Relaxed surfaces of TaO5Li3Mg (P-1)

Miller indices refer to the conventional cell with roughly a = 5.2 Å, b = 7.8 Å, c = 5.1 Å, alpha = 101.8°, beta = 101.0°, gamma = 108.5°. A slab's termination, or an adsorbate's site, needn't be the most stable one. Unless it was free, the lattice is the bulk crystal's, which may come from another functional.

A (11-1) slab (18 Li, 6 Mg, 30 O and 6 Ta atoms), relaxed in PBEsol:
60
Lattice="6.5343 0 0 0.0078 8.1242 0 0 0 25.076" pbc="T T F"
Li 4.423 0.971 7.7
Li 4.394 5.149 7.751
O 4.357 7.126 7.818
O 4.253 3.03 7.86
O 6.238 0.935 8.312
O 6.221 5.17 8.344
Mg 6.226 3.048 8.501
Ta 6.124 7.12 8.645
O 1.578 3.054 9.142
O 1.463 7.108 9.147
Li 1.405 1.021 9.293
Li 1.407 5.087 9.322
Ta 3.474 3.086 9.579
Mg 3.373 7.103 9.643
O 3.414 5.03 9.821
O 3.374 1.072 9.89
O 5.331 3.044 10.348
O 5.435 7.13 10.372
Li 5.488 1.089 10.631
Li 5.424 5.021 10.554
Li 0.748 3.024 11.059
Li 0.841 7.155 11.159
O 0.884 1.041 11.314
O 0.802 5.069 11.338
O 2.866 3.005 11.679
O 2.838 7.184 11.731
Ta 2.772 1.007 11.944
Mg 2.858 5.102 11.87
O 4.651 1.023 12.526
Li 4.722 3.061 12.538
O 4.793 5.099 12.55
Li 4.726 7.123 12.538
Ta 0.138 5.115 13.132
Mg 0.052 1.02 13.206
O 0.08 7.062 13.345
O 0.044 3.117 13.397
O 2.108 1.053 13.738
O 2.026 5.081 13.762
Li 2.077 7.091 13.917
Li 2.162 3.098 14.017
Li 3.957 5.034 14.445
Li 4.021 1.101 14.522
O 4.113 3.078 14.728
O 4.017 7.117 14.704
O 6.071 5.05 15.186
O 6.03 1.092 15.255
Mg 6.079 7.143 15.433
Ta 5.97 3.036 15.497
Li 1.503 1.035 15.754
Li 1.505 5.101 15.783
O 1.332 3.068 15.934
O 1.455 7.138 15.929
Ta 3.328 7.127 16.431
Mg 3.219 3.074 16.575
O 3.224 0.952 16.732
O 3.206 5.188 16.764
O 5.192 3.092 17.216
Li 5.05 0.973 17.325
O 5.095 7.12 17.258
Li 5.021 5.151 17.376

A (010) slab (24 Li, 8 Mg, 40 O and 8 Ta atoms), relaxed in PBEsol:
80
Lattice="6.5343 0 0 0.2381 8.1054 0 0 0 28.9381" pbc="T T F"
Li 4.92 0.533 7.744
O 3.102 0.865 8.004
O 6.374 4.895 7.986
Li 1.237 1.428 8.392
Li 4.54 5.442 8.384
O 5.77 2.002 8.532
O 2.655 6.076 8.624
Mg 0.609 6.449 8.944
Mg 3.669 2.485 9.034
O 5.194 7.226 9.083
O 1.756 3.068 9.253
Ta 6.423 3.623 9.348
Ta 3.261 7.658 9.426
O 1.13 0.04 9.761
O 4.516 4.091 9.808
Li 5.828 0.704 10.229
Li 2.629 4.718 10.166
O 3.672 1.259 10.619
O 0.508 5.294 10.579
Li 5.27 6.181 11.048
Li 1.853 2.163 11.07
O 6.501 2.814 11.341
O 3.401 6.87 11.317
Li 4.464 3.392 11.715
Li 1.288 7.434 11.735
O 2.501 3.949 12.07
O 5.895 8.008 12.068
Ta 0.62 4.476 12.434
Ta 3.783 0.451 12.458
O 1.89 0.961 12.716
O 5.277 5.032 12.721
Mg 3.328 5.587 13.049
Mg 6.481 1.542 13.055
O 4.446 2.017 13.32
O 1.296 6.067 13.286
Li 2.568 2.721 13.701
Li 5.958 6.76 13.705
O 0.547 3.318 14.009
O 3.933 7.365 14.005
Li 5.221 4.021 14.483
Li 2.052 8.022 14.456
O 6.487 0.62 14.93
O 3.339 4.678 14.933
Li 4.466 1.217 15.237
Li 1.314 5.283 15.233
O 2.588 1.921 15.618
O 5.976 5.976 15.653
Mg 0.553 2.396 15.883
Mg 3.944 6.456 15.889
O 5.144 2.977 16.222
O 1.995 7.012 16.217
Ta 3.251 3.487 16.48
Ta 6.652 7.568 16.504
O 1.377 4.036 16.87
O 4.772 8.094 16.868
Li 2.57 0.546 17.223
Li 5.984 4.61 17.203
O 0.533 1.124 17.597
O 3.871 5.173 17.621
Li 5.181 1.774 17.868
Li 2.002 5.863 17.89
O 3.362 2.679 18.319
O 0.229 6.749 18.359
Li 1.206 3.234 18.709
Li 4.644 7.325 18.773
O 2.756 7.952 19.13
O 5.904 3.898 19.178
Ta 4.011 4.386 19.512
Ta 0.611 0.315 19.59
O 5.278 0.869 19.686
Mg 3.365 1.453 19.905
O 2.078 4.817 19.855
Mg 6.663 5.594 19.994
O 4.617 5.967 20.315
O 1.264 1.935 20.407
Li 5.797 2.51 20.546
Li 2.733 6.601 20.555
O 3.931 3.073 20.934
O 0.898 7.148 20.952
Li 2.114 3.405 21.194

A (21-1) slab (30 Li, 10 Mg, 50 O and 10 Ta atoms), relaxed in PBEsol:
100
Lattice="8.1242 0 0 -2.05 10.2942 0 0 0 24.196" pbc="T T F"
O -1.09 8.692 6.935
O 1.008 1.965 7.27
O 6.991 4.089 7.41
Li -1.076 6.122 7.388
Li 3.128 6.429 7.445
O 3.137 4.096 7.463
Li 1.144 8.231 7.467
Li 4.969 8.185 7.458
O 3.049 8.347 7.501
Li 3.075 2.106 7.577
O 5.066 2.118 7.62
Li 7.076 2.115 7.598
Mg 1.003 4.014 7.612
Mg 5.052 0.008 7.656
Ta 1.067 0.071 7.703
O 5.113 6.069 7.719
O 2.997 0.099 7.832
Ta 5.061 4.091 7.81
O 0.918 6.142 7.79
O 7.157 0.136 7.902
Li 3.036 8.204 9.45
O -1.052 10.224 9.647
O 5.076 4.109 9.677
O 0.99 4.188 9.684
Ta 1.031 6.189 9.684
Li 5.093 2.077 9.775
Mg 5.051 6.283 9.793
O 3.065 10.29 9.785
Li 2.992 4.06 9.909
O 0.969 8.143 9.856
O 5.094 8.313 9.89
Mg 1.04 10.201 9.925
O 7.15 1.95 10.049
Li 0.975 2.247 9.973
Li 7.138 3.962 9.988
O 2.963 6.182 9.958
Ta 4.963 10.263 9.976
O 3.006 2.018 10.111
O -0.976 6.191 10.061
Li -1.022 8.217 10.159
O 0.954 6.074 11.879
O 5.13 6.109 11.918
Li 1.024 8.281 11.892
O 5.105 10.271 11.877
O 3.03 0.05 11.992
Ta 3.09 2.05 12.022
Li 5.078 8.252 11.983
Mg 7.1 2.059 12.133
O 3.06 4.013 12.084
Li 1.016 4.07 12.098
Li 5.078 4.07 12.098
O 7.096 4.127 12.112
Mg 3.055 6.081 12.063
Ta -1.059 6.09 12.174
O -0.999 8.09 12.204
Li 3.028 10.182 12.213
O 5.025 2.031 12.278
O 1.077 2.066 12.317
O 3.001 8.163 12.319
Li -1.042 10.154 12.304
Li 1.003 10.217 14.037
O 3.007 1.949 14.135
O -0.975 6.122 14.085
O 3.006 6.19 14.147
O 7.192 1.958 14.238
Li 3.018 4.178 14.208
Li 1.056 5.893 14.223
Ta 3.142 8.171 14.22
Li 7.163 4.08 14.287
Mg -1.059 8.233 14.271
O 3.011 10.121 14.306
O -0.988 10.291 14.34
Mg 5.104 1.857 14.403
Li 5.062 6.063 14.421
O 5.041 8.144 14.411
Ta 1.001 1.951 14.512
O 1.041 3.952 14.512
O 5.079 4.031 14.519
O 1.033 8.21 14.549
Li 5.069 10.23 14.746
O 2.998 8.004 16.294
O 1.113 1.998 16.406
Ta 5.095 4.049 16.386
O -0.966 8.041 16.364
O 5.042 2.071 16.477
Ta 0.964 8.068 16.493
Mg 5.104 8.132 16.54
Mg 1.028 4.126 16.584
Li -1.043 6.034 16.619
Li 3.079 6.025 16.598
O 5.089 6.021 16.576
O 7.019 4.044 16.733
O 5.057 10.087 16.695
Li -1.163 10.203 16.729
Li 3.137 10.249 16.738
Li 7.028 1.71 16.751
Li 3.107 2.018 16.808
O 3.165 4.051 16.786
O 1.024 6.175 16.926
O 1.071 9.742 17.261

A (10-1) slab (36 Li, 12 Mg, 60 O and 12 Ta atoms), relaxed in PBEsol:
120
Lattice="7.6896 0 0 -2.3527 11.9292 0 0 0 27.1361" pbc="T T F"
O -0.716 9.874 7.541
O 4.291 3.917 7.571
Li 0.403 1.508 7.897
Mg 3.329 2.31 8.241
Mg 5.987 8.239 8.183
O 4.801 11.876 8.34
O 2.076 0.797 8.43
O 2.074 5.827 8.393
O 4.871 6.691 8.55
Li 0.858 9.167 8.477
Li 5.797 3.269 8.623
Ta 3.813 5.134 8.922
Ta -1.192 11.027 8.934
O 4.896 1.566 9.05
O -0.11 7.578 9.033
Li 1.052 4.249 9.106
Li 3.671 10.128 9.066
O -0.211 2.598 9.334
O 2.451 8.595 9.438
O 5.358 9.494 9.619
O 2.686 3.509 9.679
Li 3.709 0.207 9.885
Li 6.378 6.15 9.853
Ta 6.424 0.934 10.014
Ta 1.442 6.946 9.951
O 5.285 4.475 10.178
Li 4.21 7.837 10.208
O 0.281 10.497 10.151
Li 1.553 1.947 10.312
O 0.401 5.343 10.563
O 3.076 11.279 10.552
O 0.458 0.135 10.762
Li 4.203 2.811 10.843
O 3.136 6.116 10.769
Li -0.796 8.706 10.82
Mg -0.703 3.702 11.114
Mg 1.961 9.643 11.128
O 3.094 1.185 11.506
Li 2.059 4.522 11.486
O 5.761 7.15 11.497
Li 4.73 10.468 11.517
O 6.032 1.92 11.606
O 0.978 7.884 11.622
Mg 4.671 5.382 11.967
Mg -0.356 11.353 11.978
O 0.925 3.005 12.311
Li -0.113 6.335 12.298
O 3.601 8.987 12.329
Li 4.878 0.408 12.376
O 3.606 3.743 12.583
O -1.407 9.698 12.552
Li 7.418 1.245 12.913
O 6.416 4.616 12.902
Li 2.399 7.178 12.876
O 1.395 10.585 12.896
Ta 2.595 2.133 13.104
Ta 5.271 8.079 13.097
O 1.304 5.59 13.526
Li 0.269 8.963 13.451
O 3.971 11.56 13.518
O 1.503 0.568 13.618
O 4.171 6.539 13.61
Li 5.206 3.166 13.685
Ta 0.203 4.049 14.04
Ta 2.88 9.996 14.032
O 4.08 1.543 14.24
O -0.942 7.513 14.234
Li -1.943 10.884 14.223
Li 3.076 4.95 14.26
O 6.882 2.431 14.584
O 1.868 8.386 14.553
O 1.873 3.141 14.807
Li 5.588 5.794 14.838
O 4.549 9.124 14.825
Li 0.597 11.721 14.76
Mg 5.83 0.775 15.158
Mg 0.803 6.746 15.169
O 4.497 4.245 15.514
O -0.558 10.208 15.53
Li 0.745 1.661 15.619
O -0.286 4.978 15.639
O 2.381 10.943 15.63
Li 3.416 7.607 15.65
Mg 3.513 2.486 16.008
Mg -1.512 8.426 16.022
Li 6.271 3.423 16.316
Li 1.271 9.317 16.293
O 7.37 0.064 16.374
O 2.338 6.012 16.367
O 2.399 0.849 16.584
O 5.073 6.786 16.573
Li 3.922 10.181 16.824
Li 1.265 4.291 16.929
O 5.193 1.631 16.985
O 0.19 7.654 16.958
Ta -0.95 11.195 17.122
Ta 4.033 5.183 17.185
Li -0.904 5.979 17.283
Li 1.766 11.922 17.251
O 0.117 2.635 17.517
O 2.789 8.619 17.457
O 3.024 3.533 17.698
O 5.686 9.531 17.802
Li 4.423 7.88 18.03
Li 1.804 2.001 18.07
O 5.585 4.55 18.103
O 0.579 10.563 18.086
Ta 6.667 1.102 18.202
Ta 1.661 6.994 18.214
Li -0.323 8.859 18.514
O 0.604 5.438 18.586
Li 4.617 2.962 18.659
O 3.4 6.302 18.744
O 3.398 11.332 18.707
O 0.674 0.252 18.797
Mg 2.145 9.819 18.895
Mg -0.513 3.89 18.953
Li 5.071 10.621 19.239
O 6.191 2.254 19.595
O 1.183 8.212 19.565
